Hexagonal NaY3S3TeSe from first principles

NaY3S3TeSe was derived from LiY3S3Se2 (P-62m; itself a randomly generated crystal) by replacing 50% of the Se by Te in an ordered pattern, then replacing Li by Na.

How was it computed?
PBEsol: plane-wave DFT (VASP), gave the structure
HSE06@PBE: hybrid DFT (GPAW), at the PBEsol geometry
SevenNet-0: machine-learned potential, relaxed for itself

Computing times, on virtual CPUs of a shared server
Method | k-points | One run
PBEsol (VASP) | 3×3×6 | not given
HSE06@PBE (GPAW) | 2×2×3 | 80 s on 2 CPUs
SevenNet-0 | n/a | under 1 s on 1 CPU
One run is the wall time to compute the 9-atom cell from scratch, at fixed geometry with those k-points, plus any analysis of its bands, orbitals and charges, which differs between methods.

Spin-orbit coupling is left out of the properties listed below, though the crystal holds Te. The formation energy's elemental references include the S8 molecule.

Where are the atoms?
data_NaY3S3TeSe
_symmetry_space_group_name_H-M 'P-6'
_symmetry_Int_Tables_number 174
_cell_length_a 9.541
_cell_length_b 9.541
_cell_length_c 4.267
_cell_angle_alpha 90
_cell_angle_beta 90
_cell_angle_gamma 120
loop_
_atom_site_label
_atom_site_fract_x
_atom_site_fract_y
_atom_site_fract_z
Na1 0 0 0.5
S1 0.0256 0.2836 0.5
Te1 0.6667 0.3333 0
Se1 0.3333 0.6667 0
Y1 0.0158 0.4226 0

What does the calculation predict?
Band gap (eV): PBEsol gives 1.34, HSE06@PBE gives 2.16
Formation energy (eV/atom): PBEsol gives −1.332, SevenNet-0 gives −1.385
Volume per atom (Å³): PBEsol gives 37.37, SevenNet-0 gives 39.49
Bulk modulus (GPa): SevenNet-0 gives 30
Harmonic-mean electron mass (m_e): PBEsol gives 0.524
Harmonic-mean hole mass (m_e): PBEsol gives 0.75

In PBEsol the gap is direct; the valence edge is mainly Te p; the conduction edge is mainly Y d and Y s.

What is known of its stability?
At 0 K, SevenNet-0 finds no imaginary vibration in a supercell of 36 atoms.